Relaxed structures from a DFT study of these cases:
- iodoethane adsorbed on amorphous SiO2 with 4.1 OH per nm²
- the reaction O-H* + EtI → O-C2H5* + HI (EtI = iodoethane) on amorphous SiO2 with 4.1 OH per nm²

They can include metastable forms and reference structures, such as a clean host or a free molecule. Learned potentials proposed many of the starting structures, and made any amorphous part.

A slab (C2H17IO60Si29), relaxed in r2SCAN+rVV10 with the first 34 atoms held:
109
Lattice="12.0481 0 0 -0.1842 12.0409 0 0 0 30" pbc="T T F"
H 6.495 8.504 6
H 1.397 2.37 6.221
H 5.891 4.253 6.189
H 11.44 11.547 6.236
O 0.269 11.59 6.618
O 0.771 2.226 6.933
O 8.161 3.645 7.092
H 10.634 4.226 7.212
Si 6.606 3.958 7.436
Si 6.571 8.685 7.449
Si 0.771 0.764 7.654
O 7.192 10.182 7.744
H 2.94 4.14 7.884
Si 9.444 3.98 8.027
O 5.941 2.668 8.148
O 7.549 7.546 8.092
O 5.076 8.57 8.086
O 2.237 0.405 8.21
O 6.488 5.182 8.481
O 9.145 0.083 8.704
O 11.695 0.874 8.784
O 9.067 5.368 8.81
O 3.884 10.753 8.875
O 9.703 2.679 8.951
Si 7.654 6.183 8.968
Si 7.948 10.878 9
Si 3.326 0.06 9.346
Si 10.2 1.178 9.301
Si 4.285 9.267 9.312
O 8.806 9.659 9.647
O 2.968 8.441 9.835
O 6.863 11.426 10.101
O 5.329 9.28 10.562
O 2.308 11.819 10.685
Si 3.016 4.295 9.328
O 3.019 5.891 9.458
O 4.471 1.164 9.661
Si 5.366 2.514 9.669
O 4.382 3.744 9.992
O 1.803 3.593 10.147
O 7.318 6.421 10.535
Si 2.852 7.019 10.569
O 6.526 2.621 10.811
O 10.349 1.095 10.902
Si 9.196 9.471 11.216
O 1.404 6.786 11.266
O 11.725 3.279 11.542
O 10.679 10.003 11.503
O 4.132 7.027 11.579
Si 1.29 3.314 11.66
O 9 7.957 11.714
Si 7.106 11.485 11.706
O 9.039 3.178 11.776
Si 10.449 2.363 11.915
Si 4.959 8.402 11.911
O 7.961 0.858 12.041
Si 7.608 2.43 12.01
Si 7.654 7.081 11.966
Si 2.009 0.283 12.14
O 8.177 10.356 12.102
O 1.951 1.921 12.215
O 0.333 11.792 12.376
O 6.403 7.993 12.493
O 1.694 4.577 12.633
Si 1.17 6.127 12.734
O 5.864 11.312 12.727
O 3.96 9.26 12.842
Si 11.417 10.585 12.817
O 7.934 6.037 13.161
O 11.707 6.15 13.329
O 2.766 11.633 13.271
O 10.728 1.835 13.404
O 0.223 9.325 13.363
O 7.121 2.757 13.519
O 1.96 7.179 13.703
H 3.444 3.047 13.949
O 10.364 11.243 13.881
Si 3.367 10.277 13.954
H 5.298 4.679 14.373
Si 1.164 8.457 14.364
Si 5.956 11.265 14.38
Si 10.309 0.715 14.495
H 8.034 10.445 14.607
H 3.745 5.453 14.707
Si 8.245 6.428 14.724
O 8.752 0.959 14.83
Si 11.197 6.595 14.832
O 9.7 7.169 14.751
O 6.227 0.722 14.94
Si 7.381 1.852 14.877
C 3.806 3.299 14.941
O 2.279 9.499 14.877
O 7.127 10.251 14.873
O 4.571 10.672 14.934
C 4.425 4.667 15.035
H 7.022 8.286 15.159
H 4.437 2.506 15.332
O 7.102 7.344 15.374
O 0.146 7.753 15.414
O 8.376 5.063 15.6
H 0.033 1.175 15.799
O 11.134 5.299 15.812
O 11.157 0.904 15.85
H 11.921 4.743 15.908
H 9.284 4.89 15.902
H 4.767 4.892 16.045
H 7.528 3.693 16.079
O 7.226 2.767 16.174
I 2.015 3.115 16.19

A slab (C2H17IO60Si29), relaxed in r2SCAN+rVV10 with the first 34 atoms held:
109
Lattice="12.0481 0 0 -0.1842 12.0409 0 0 0 30" pbc="T T F"
H 6.495 8.504 6
H 1.397 2.37 6.221
H 5.891 4.253 6.189
H 11.44 11.547 6.236
O 0.269 11.59 6.618
O 0.771 2.226 6.933
O 8.161 3.645 7.092
H 10.634 4.226 7.212
Si 6.606 3.958 7.436
Si 6.571 8.685 7.449
Si 0.771 0.764 7.654
O 7.192 10.182 7.744
H 2.94 4.14 7.884
Si 9.444 3.98 8.027
O 5.941 2.668 8.148
O 7.549 7.546 8.092
O 5.076 8.57 8.086
O 2.237 0.405 8.21
O 6.488 5.182 8.481
O 9.145 0.083 8.704
O 11.695 0.874 8.784
O 9.067 5.368 8.81
O 3.884 10.753 8.875
O 9.703 2.679 8.951
Si 7.654 6.183 8.968
Si 7.948 10.878 9
Si 3.326 0.06 9.346
Si 10.2 1.178 9.301
Si 4.285 9.267 9.312
O 8.806 9.659 9.647
O 2.968 8.441 9.835
O 6.863 11.426 10.101
O 5.329 9.28 10.562
O 2.308 11.819 10.685
Si 3.01 4.291 9.328
O 3.003 5.887 9.463
O 4.472 1.163 9.659
Si 5.363 2.515 9.668
O 4.38 3.746 9.99
O 1.797 3.579 10.136
O 7.321 6.419 10.536
Si 2.846 7.021 10.57
O 6.527 2.624 10.808
O 10.35 1.098 10.903
Si 9.194 9.474 11.217
O 1.396 6.807 11.268
O 10.677 10.002 11.507
O 11.729 3.28 11.55
O 4.129 7.026 11.576
Si 1.298 3.309 11.657
O 8.999 7.961 11.718
Si 7.103 11.491 11.704
O 9.039 3.183 11.773
Si 10.451 2.368 11.913
Si 4.958 8.398 11.91
O 7.961 0.862 12.039
Si 7.608 2.436 12.006
Si 7.656 7.079 11.966
Si 2.01 0.283 12.142
O 8.174 10.36 12.105
O 1.953 1.916 12.201
O 0.332 11.787 12.38
O 6.403 7.988 12.494
O 1.706 4.586 12.603
Si 1.174 6.125 12.728
O 5.859 11.322 12.723
O 3.966 9.253 12.85
Si 11.421 10.581 12.82
O 7.947 6.041 13.164
O 11.717 6.136 13.341
O 2.765 11.62 13.264
O 10.717 1.837 13.406
O 0.216 9.318 13.375
O 7.122 2.763 13.515
O 1.964 7.175 13.702
O 10.357 11.231 13.887
H 4.379 3.86 14.048
Si 3.366 10.274 13.955
Si 1.169 8.45 14.366
Si 5.946 11.274 14.375
Si 10.293 0.71 14.474
H 8.004 10.397 14.474
H 3.642 5.375 14.597
Si 8.263 6.424 14.725
O 8.738 0.957 14.822
Si 11.214 6.578 14.845
O 9.719 7.161 14.762
O 6.212 0.73 14.942
Si 7.366 1.857 14.869
C 4.3 4.555 14.884
O 2.281 9.493 14.881
O 7.129 10.263 14.858
O 4.569 10.672 14.938
H 5.293 4.976 15.069
H 7.016 8.271 15.146
O 7.122 7.339 15.386
O 0.161 7.743 15.425
O 8.393 5.059 15.604
O 11.246 0.964 15.758
O 11.145 5.29 15.833
I 1.885 2.916 15.924
H 11.916 4.708 15.934
H 9.306 4.888 15.898
H 7.552 3.69 16.071
C 3.838 3.87 16.144
O 7.24 2.768 16.174
H 4.482 3.046 16.439
H 11.175 0.401 16.529
H 3.705 4.552 16.978

A slab (C2H17IO60Si29), relaxed in r2SCAN+rVV10 with the first 34 atoms held:
109
Lattice="12.0481 0 0 -0.1842 12.0409 0 0 0 30" pbc="T T F"
H 6.495 8.504 6
H 1.397 2.37 6.221
H 5.891 4.253 6.189
H 11.44 11.547 6.236
O 0.269 11.59 6.618
O 0.771 2.226 6.933
O 8.161 3.645 7.092
H 10.634 4.226 7.212
Si 6.606 3.958 7.436
Si 6.571 8.685 7.449
Si 0.771 0.764 7.654
O 7.192 10.182 7.744
H 2.94 4.14 7.884
Si 9.444 3.98 8.027
O 5.941 2.668 8.148
O 7.549 7.546 8.092
O 5.076 8.57 8.086
O 2.237 0.405 8.21
O 6.488 5.182 8.481
O 9.145 0.083 8.704
O 11.695 0.874 8.784
O 9.067 5.368 8.81
O 3.884 10.753 8.875
O 9.703 2.679 8.951
Si 7.654 6.183 8.968
Si 7.948 10.878 9
Si 3.326 0.06 9.346
Si 10.2 1.178 9.301
Si 4.285 9.267 9.312
O 8.806 9.659 9.647
O 2.968 8.441 9.835
O 6.863 11.426 10.101
O 5.329 9.28 10.562
O 2.308 11.819 10.685
Si 3.017 4.295 9.329
O 3.017 5.891 9.456
O 4.471 1.163 9.66
Si 5.365 2.514 9.668
O 4.385 3.746 9.99
O 1.807 3.591 10.15
O 7.323 6.419 10.536
Si 2.851 7.018 10.57
O 6.533 2.615 10.802
O 10.349 1.098 10.903
Si 9.196 9.473 11.216
O 1.408 6.777 11.272
O 11.732 3.28 11.55
O 10.677 10.004 11.508
O 4.135 7.028 11.575
Si 1.3 3.314 11.666
O 9.002 7.96 11.716
Si 7.106 11.492 11.704
O 9.041 3.182 11.776
Si 10.453 2.367 11.915
Si 4.964 8.397 11.91
Si 7.608 2.436 12.006
Si 7.659 7.079 11.966
Si 2.009 0.281 12.14
O 7.963 0.861 12.054
O 8.173 10.358 12.103
O 1.95 1.915 12.213
O 0.333 11.787 12.381
O 6.41 7.992 12.492
O 1.706 4.572 12.638
Si 1.191 6.121 12.748
O 5.86 11.324 12.72
Si 11.411 10.589 12.823
O 3.977 9.256 12.852
O 7.948 6.042 13.165
O 2.77 11.623 13.26
O 10.723 1.837 13.408
O 11.732 6.133 13.362
O 0.201 9.33 13.394
O 7.109 2.777 13.507
O 1.968 7.205 13.692
O 10.341 11.25 13.873
Si 3.374 10.277 13.952
Si 1.17 8.466 14.369
Si 5.957 11.278 14.37
Si 10.293 0.714 14.487
H 8.014 10.386 14.455
H 3.504 2.424 14.571
Si 8.263 6.436 14.724
O 9.725 7.161 14.751
O 6.233 0.732 14.939
O 8.759 1.045 14.865
Si 7.355 1.89 14.872
Si 11.221 6.59 14.856
O 2.284 9.509 14.881
O 7.142 10.27 14.851
O 4.574 10.688 14.937
H 7.039 8.298 15.148
H 2.027 1.868 15.376
O 7.137 7.364 15.383
O 0.177 7.746 15.436
C 3.102 2.013 15.497
O 8.389 5.069 15.603
H 3.567 1.037 15.655
O 11.249 0.777 15.791
H 9.286 4.92 15.946
O 11.154 5.313 15.867
H 7.49 3.731 16.065
O 7.174 2.809 16.167
H -0.047 4.946 16.168
H 11.071 1.446 16.454
I 2.623 4.897 16.47
C 3.43 2.88 16.681
H 4.497 3.051 16.801
H 3.002 2.521 17.613

A slab (C2H17IO60Si29), relaxed in r2SCAN+rVV10 with the first 34 atoms held:
109
Lattice="12.0481 0 0 -0.1842 12.0409 0 0 0 30" pbc="T T F"
H 6.495 8.504 6
H 1.397 2.37 6.221
H 5.891 4.253 6.189
H 11.44 11.547 6.236
O 0.269 11.59 6.618
O 0.771 2.226 6.933
O 8.161 3.645 7.092
H 10.634 4.226 7.212
Si 6.606 3.958 7.436
Si 6.571 8.685 7.449
Si 0.771 0.764 7.654
O 7.192 10.182 7.744
H 2.94 4.14 7.884
Si 9.444 3.98 8.027
O 5.941 2.668 8.148
O 7.549 7.546 8.092
O 5.076 8.57 8.086
O 2.237 0.405 8.21
O 6.488 5.182 8.481
O 9.145 0.083 8.704
O 11.695 0.874 8.784
O 9.067 5.368 8.81
O 3.884 10.753 8.875
O 9.703 2.679 8.951
Si 7.654 6.183 8.968
Si 7.948 10.878 9
Si 3.326 0.06 9.346
Si 10.2 1.178 9.301
Si 4.285 9.267 9.312
O 8.806 9.659 9.647
O 2.968 8.441 9.835
O 6.863 11.426 10.101
O 5.329 9.28 10.562
O 2.308 11.819 10.685
Si 3.019 4.295 9.328
O 3.02 5.891 9.459
O 4.47 1.164 9.661
Si 5.367 2.513 9.67
O 4.385 3.745 9.993
O 1.807 3.592 10.148
O 7.317 6.42 10.535
Si 2.852 7.02 10.57
O 6.527 2.617 10.813
O 10.351 1.096 10.902
Si 9.196 9.47 11.215
O 1.403 6.786 11.265
O 11.725 3.283 11.536
O 10.679 10.001 11.501
O 4.131 7.029 11.581
Si 1.29 3.315 11.658
O 9 7.955 11.713
Si 7.108 11.485 11.706
O 9.039 3.179 11.774
Si 10.451 2.365 11.912
Si 4.959 8.403 11.912
O 7.967 0.855 12.041
Si 7.611 2.427 12.011
Si 7.654 7.08 11.965
Si 2.008 0.282 12.14
O 8.175 10.353 12.102
O 1.948 1.922 12.216
O 0.332 11.79 12.376
O 6.404 7.993 12.492
O 1.691 4.578 12.634
Si 1.168 6.129 12.734
O 5.865 11.315 12.727
O 3.962 9.262 12.844
Si 11.415 10.584 12.816
O 7.934 6.037 13.161
O 11.705 6.152 13.329
O 2.766 11.633 13.27
O 10.736 1.84 13.402
O 0.221 9.324 13.364
O 7.128 2.753 13.521
O 1.957 7.18 13.704
O 10.356 11.242 13.873
H 3.422 3.003 13.983
Si 3.367 10.279 13.955
H 5.301 4.633 14.314
Si 1.163 8.459 14.366
Si 5.959 11.264 14.379
Si 10.323 0.716 14.491
H 3.757 5.439 14.615
H 8.031 10.419 14.569
Si 8.243 6.429 14.725
O 8.769 0.971 14.838
Si 11.194 6.599 14.831
O 9.697 7.172 14.75
O 6.242 0.718 14.944
Si 7.391 1.852 14.881
O 2.277 9.503 14.877
O 7.13 10.244 14.865
O 4.572 10.676 14.935
C 3.798 3.299 14.957
C 4.431 4.663 14.979
H 7.018 8.285 15.159
H 4.429 2.52 15.376
O 7.098 7.343 15.373
O 0.145 7.754 15.415
O 8.375 5.065 15.602
O 11.208 0.884 15.825
H 0.03 1.296 15.767
O 11.129 5.301 15.809
H 11.918 4.748 15.903
H 9.284 4.891 15.9
H 4.779 4.936 15.975
H 7.529 3.696 16.079
O 7.227 2.77 16.175
I 2.022 3.184 16.238

A slab (C2H17IO60Si29), relaxed in r2SCAN+rVV10 with the first 34 atoms held:
109
Lattice="12.0481 0 0 -0.1842 12.0409 0 0 0 30" pbc="T T F"
H 6.495 8.504 6
H 1.397 2.37 6.221
H 5.891 4.253 6.189
H 11.44 11.547 6.236
O 0.269 11.59 6.618
O 0.771 2.226 6.933
O 8.161 3.645 7.092
H 10.634 4.226 7.212
Si 6.606 3.958 7.436
Si 6.571 8.685 7.449
Si 0.771 0.764 7.654
O 7.192 10.182 7.744
H 2.94 4.14 7.884
Si 9.444 3.98 8.027
O 5.941 2.668 8.148
O 7.549 7.546 8.092
O 5.076 8.57 8.086
O 2.237 0.405 8.21
O 6.488 5.182 8.481
O 9.145 0.083 8.704
O 11.695 0.874 8.784
O 9.067 5.368 8.81
O 3.884 10.753 8.875
O 9.703 2.679 8.951
Si 7.654 6.183 8.968
Si 7.948 10.878 9
Si 3.326 0.06 9.346
Si 10.2 1.178 9.301
Si 4.285 9.267 9.312
O 8.806 9.659 9.647
O 2.968 8.441 9.835
O 6.863 11.426 10.101
O 5.329 9.28 10.562
O 2.308 11.819 10.685
Si 3.007 4.289 9.329
O 2.995 5.885 9.467
O 4.472 1.163 9.66
Si 5.364 2.516 9.669
O 4.378 3.746 9.989
O 1.795 3.575 10.136
O 7.32 6.42 10.535
Si 2.844 7.022 10.571
O 6.526 2.627 10.81
O 10.352 1.098 10.903
Si 9.196 9.472 11.215
O 1.394 6.815 11.273
O 10.681 9.996 11.501
O 11.729 3.278 11.56
O 4.13 7.025 11.575
Si 1.298 3.307 11.659
O 8.998 7.96 11.717
Si 7.105 11.489 11.705
O 9.041 3.179 11.784
Si 10.452 2.362 11.921
Si 4.958 8.398 11.909
O 7.962 0.861 12.032
Si 7.606 2.434 12.01
Si 7.654 7.08 11.966
Si 2.012 0.281 12.142
O 8.178 10.361 12.105
O 1.956 1.915 12.202
O 0.335 11.782 12.377
O 6.403 7.99 12.493
O 1.711 4.588 12.601
Si 1.171 6.125 12.728
O 5.863 11.319 12.726
O 3.963 9.252 12.847
Si 11.43 10.569 12.812
O 7.94 6.04 13.163
O 11.713 6.137 13.338
O 2.766 11.619 13.267
O 10.722 1.822 13.41
O 0.232 9.306 13.357
O 7.118 2.751 13.521
O 1.966 7.159 13.715
O 10.371 11.211 13.888
Si 3.366 10.272 13.956
Si 1.171 8.443 14.364
Si 5.949 11.268 14.379
Si 10.301 0.69 14.473
H 8.001 10.38 14.465
H 4.166 3.652 14.692
Si 8.251 6.431 14.725
O 8.741 0.928 14.802
Si 11.2 6.585 14.838
O 9.707 7.172 14.752
Si 7.38 1.84 14.872
H 3.211 5.132 14.928
O 2.28 9.489 14.881
O 7.129 10.249 14.855
O 4.57 10.665 14.939
O 6.22 0.72 14.952
H 7.011 8.282 15.147
C 3.61 4.245 15.414
O 7.108 7.346 15.379
O 0.151 7.747 15.418
O 8.382 5.071 15.61
O 11.241 0.937 15.769
I 1.85 3.018 15.822
O 11.122 5.299 15.827
H 11.879 4.69 15.897
H 9.297 4.901 15.898
H 7.572 3.681 16.066
O 7.292 2.75 16.178
H 5.24 5.191 16.394
H 11.211 0.317 16.499
C 4.391 4.554 16.664
H 4.783 3.65 17.128
H 3.785 5.094 17.392

A slab (C2H17IO60Si29), relaxed in r2SCAN+rVV10 with the first 34 atoms held:
109
Lattice="12.0481 0 0 -0.1842 12.0409 0 0 0 30" pbc="T T F"
H 6.495 8.504 6
H 1.397 2.37 6.221
H 5.891 4.253 6.189
H 11.44 11.547 6.236
O 0.269 11.59 6.618
O 0.771 2.226 6.933
O 8.161 3.645 7.092
H 10.634 4.226 7.212
Si 6.606 3.958 7.436
Si 6.571 8.685 7.449
Si 0.771 0.764 7.654
O 7.192 10.182 7.744
H 2.94 4.14 7.884
Si 9.444 3.98 8.027
O 5.941 2.668 8.148
O 7.549 7.546 8.092
O 5.076 8.57 8.086
O 2.237 0.405 8.21
O 6.488 5.182 8.481
O 9.145 0.083 8.704
O 11.695 0.874 8.784
O 9.067 5.368 8.81
O 3.884 10.753 8.875
O 9.703 2.679 8.951
Si 7.654 6.183 8.968
Si 7.948 10.878 9
Si 3.326 0.06 9.346
Si 10.2 1.178 9.301
Si 4.285 9.267 9.312
O 8.806 9.659 9.647
O 2.968 8.441 9.835
O 6.863 11.426 10.101
O 5.329 9.28 10.562
O 2.308 11.819 10.685
Si 3.009 4.292 9.328
O 3.011 5.888 9.458
O 4.473 1.162 9.659
Si 5.363 2.515 9.668
O 4.376 3.742 9.991
O 1.792 3.588 10.138
O 7.322 6.421 10.536
Si 2.85 7.019 10.566
O 6.53 2.628 10.804
O 10.352 1.1 10.904
Si 9.196 9.476 11.216
O 1.401 6.798 11.264
O 10.679 10.006 11.505
O 11.733 3.278 11.566
O 4.133 7.024 11.573
Si 1.302 3.309 11.66
O 9.001 7.963 11.718
Si 7.103 11.491 11.704
O 9.041 3.181 11.782
Si 10.452 2.365 11.922
Si 4.96 8.398 11.909
O 7.959 0.864 12.035
Si 7.606 2.437 12.006
Si 7.658 7.081 11.966
Si 2.012 0.282 12.143
O 8.176 10.362 12.104
O 1.965 1.917 12.195
O 0.334 11.79 12.384
O 6.404 7.989 12.494
O 1.722 4.584 12.609
Si 1.182 6.123 12.727
O 5.86 11.318 12.723
O 3.965 9.25 12.848
Si 11.422 10.581 12.819
O 7.948 6.04 13.161
O 11.723 6.129 13.335
O 2.769 11.619 13.264
O 10.715 1.829 13.415
O 0.217 9.317 13.372
O 7.108 2.763 13.511
O 1.968 7.176 13.698
O 10.356 11.225 13.887
Si 3.366 10.271 13.955
H 3.755 3.798 14.235
Si 1.168 8.448 14.362
Si 5.944 11.272 14.376
Si 10.28 0.701 14.478
H 8.004 10.399 14.475
Si 8.265 6.42 14.723
O 8.721 0.948 14.806
Si 11.217 6.57 14.838
O 9.723 7.154 14.759
O 6.2 0.73 14.938
Si 7.355 1.855 14.864
O 2.279 9.492 14.88
O 7.129 10.264 14.859
O 4.57 10.664 14.938
H 7.021 8.268 15.148
C 3.756 3.743 15.321
O 7.126 7.335 15.384
O 0.162 7.735 15.419
O 8.395 5.053 15.599
H 4.47 2.996 15.659
H 4.929 5.475 15.72
H 3.198 5.806 15.656
O 11.203 0.943 15.786
I 1.831 2.832 15.79
O 11.152 5.277 15.821
H 11.91 4.671 15.876
H 9.307 4.88 15.891
C 3.943 5.082 15.987
H 7.545 3.688 16.069
O 7.235 2.765 16.169
H 11.126 0.352 16.537
H 3.897 5.001 17.072

A slab (C2H16O60Si29), relaxed in r2SCAN+rVV10 with the first 34 atoms held:
107
Lattice="12.0481 0 0 -0.1842 12.0409 0 0 0 30" pbc="T T F"
H 6.495 8.504 6
H 1.397 2.37 6.221
H 5.891 4.253 6.189
H 11.44 11.547 6.235
O 0.269 11.591 6.618
O 0.771 2.226 6.933
O 8.161 3.645 7.092
H 10.633 4.226 7.212
Si 6.606 3.958 7.436
Si 6.571 8.685 7.449
Si 0.771 0.764 7.654
O 7.192 10.182 7.744
H 2.94 4.14 7.884
Si 9.444 3.98 8.027
O 5.941 2.668 8.148
O 7.549 7.546 8.092
O 5.076 8.57 8.086
O 2.237 0.405 8.21
O 6.488 5.182 8.481
O 9.145 0.083 8.704
O 11.695 0.874 8.784
O 9.067 5.368 8.81
O 3.884 10.753 8.875
O 9.703 2.679 8.951
Si 7.654 6.183 8.968
Si 7.948 10.878 9.001
Si 3.326 0.06 9.346
Si 10.2 1.178 9.301
Si 4.285 9.267 9.312
O 8.806 9.659 9.647
O 2.968 8.441 9.835
O 6.863 11.426 10.101
O 5.329 9.28 10.562
O 2.308 11.819 10.685
Si 3.016 4.295 9.329
O 3.011 5.891 9.457
O 4.471 1.165 9.66
Si 5.367 2.515 9.67
O 4.386 3.749 9.987
O 1.809 3.593 10.157
O 7.321 6.42 10.536
Si 2.853 7.019 10.57
O 6.529 2.626 10.811
O 10.352 1.096 10.902
Si 9.198 9.471 11.215
O 1.409 6.785 11.278
O 11.729 3.279 11.547
O 10.685 9.99 11.496
O 4.136 7.027 11.574
Si 1.297 3.308 11.669
O 9 7.959 11.716
Si 7.108 11.491 11.704
O 9.043 3.181 11.779
Si 10.453 2.363 11.915
Si 4.96 8.401 11.91
O 7.966 0.863 12.03
Si 7.61 2.435 12.011
Si 7.654 7.082 11.966
Si 2.011 0.279 12.143
O 8.181 10.362 12.104
O 1.946 1.913 12.219
O 0.336 11.777 12.371
O 6.406 7.998 12.491
O 1.689 4.569 12.65
Si 1.18 6.119 12.743
O 5.866 11.322 12.726
O 3.963 9.255 12.846
Si 11.429 10.567 12.809
O 7.938 6.049 13.169
O 11.715 6.14 13.347
O 2.766 11.622 13.269
O 10.732 1.828 13.403
O 0.232 9.305 13.357
O 7.132 2.753 13.524
O 1.966 7.167 13.719
O 10.367 11.211 13.875
Si 3.371 10.275 13.956
Si 1.175 8.451 14.366
Si 5.956 11.273 14.378
Si 10.313 0.692 14.467
H 8.007 10.387 14.45
Si 8.236 6.452 14.729
O 8.75 0.921 14.795
Si 11.195 6.606 14.834
O 9.702 7.182 14.757
Si 7.393 1.841 14.872
O 2.282 9.498 14.883
O 7.139 10.256 14.851
O 4.576 10.671 14.937
O 6.231 0.722 14.955
H 7.022 8.325 15.138
O 7.109 7.389 15.373
O 0.15 7.756 15.423
O 8.355 5.098 15.624
O 11.255 0.912 15.755
O 11.11 5.319 15.836
H 11.849 4.714 15.93
H 9.264 4.922 15.918
H 7.557 3.684 16.072
O 7.335 2.74 16.188
H 10.624 11.138 16.679
C 11.178 0.097 16.937
H -0.031 12.026 17.298
H 9.28 0.868 17.619
C 10.301 0.749 17.982
H 10.688 1.734 18.245
H 10.276 0.136 18.885

A slab (C2H16O60Si29), relaxed in r2SCAN+rVV10 with the first 34 atoms held:
107
Lattice="12.0481 0 0 -0.1842 12.0409 0 0 0 30" pbc="T T F"
H 6.495 8.504 6
H 1.397 2.37 6.221
H 5.891 4.253 6.189
H 11.44 11.547 6.236
O 0.269 11.59 6.618
O 0.771 2.226 6.933
O 8.161 3.645 7.092
H 10.634 4.226 7.212
Si 6.606 3.958 7.436
Si 6.571 8.685 7.449
Si 0.771 0.764 7.654
O 7.192 10.182 7.744
H 2.94 4.14 7.884
Si 9.444 3.98 8.027
O 5.941 2.668 8.148
O 7.549 7.546 8.092
O 5.076 8.57 8.086
O 2.237 0.405 8.21
O 6.488 5.182 8.481
O 9.145 0.083 8.704
O 11.695 0.874 8.784
O 9.067 5.368 8.81
O 3.884 10.753 8.875
O 9.703 2.679 8.951
Si 7.654 6.183 8.968
Si 7.948 10.878 9.001
Si 3.326 0.06 9.347
Si 10.2 1.178 9.301
Si 4.285 9.267 9.312
O 8.806 9.659 9.647
O 2.968 8.441 9.835
O 6.863 11.426 10.101
O 5.329 9.28 10.562
O 2.308 11.819 10.685
Si 3.017 4.295 9.329
O 3.017 5.892 9.453
O 4.471 1.165 9.661
Si 5.367 2.515 9.67
O 4.386 3.747 9.988
O 1.809 3.598 10.159
O 7.322 6.419 10.537
Si 2.855 7.018 10.567
O 6.529 2.624 10.811
O 10.351 1.095 10.902
Si 9.198 9.471 11.214
O 1.41 6.78 11.271
O 11.73 3.277 11.547
O 10.686 9.99 11.496
O 4.136 7.026 11.575
Si 1.297 3.309 11.67
O 9.002 7.959 11.715
Si 7.108 11.49 11.705
O 9.043 3.18 11.775
Si 10.452 2.363 11.914
Si 4.961 8.4 11.91
O 7.964 0.862 12.036
Si 7.61 2.435 12.011
Si 7.655 7.083 11.966
Si 2.01 0.279 12.142
O 8.181 10.361 12.102
O 1.947 1.914 12.218
O 0.335 11.78 12.371
O 6.407 7.998 12.49
O 1.687 4.57 12.652
Si 1.178 6.121 12.739
O 5.865 11.319 12.725
O 3.963 9.253 12.846
Si 11.423 10.574 12.81
O 7.94 6.053 13.173
O 11.711 6.143 13.34
O 2.764 11.62 13.269
O 10.727 1.832 13.406
O 0.22 9.314 13.372
O 7.135 2.759 13.524
O 1.961 7.174 13.71
O 10.354 11.224 13.865
Si 3.371 10.273 13.955
Si 1.17 8.452 14.368
Si 5.953 11.278 14.377
Si 10.305 0.7 14.472
H 8.019 10.427 14.5
Si 8.234 6.463 14.732
O 8.743 0.928 14.81
Si 11.195 6.6 14.831
O 9.704 7.183 14.762
O 6.223 0.729 14.947
Si 7.385 1.848 14.875
O 2.283 9.495 14.884
O 7.138 10.267 14.859
O 4.575 10.669 14.936
H 7.031 8.346 15.13
O 7.111 7.41 15.368
O 0.153 7.746 15.424
O 8.338 5.113 15.635
O 11.236 0.928 15.765
O 11.111 5.306 15.824
H 11.839 4.684 15.885
H 9.245 4.924 15.926
H 7.532 3.696 16.072
O 7.318 2.75 16.187
H 11.015 10.263 16.346
H 0.518 11.006 16.781
C 11.057 0.272 17.031
C 11.51 10.941 17.045
H 9.989 0.217 17.266
H 11.526 0.921 17.773
H 11.432 10.506 18.043
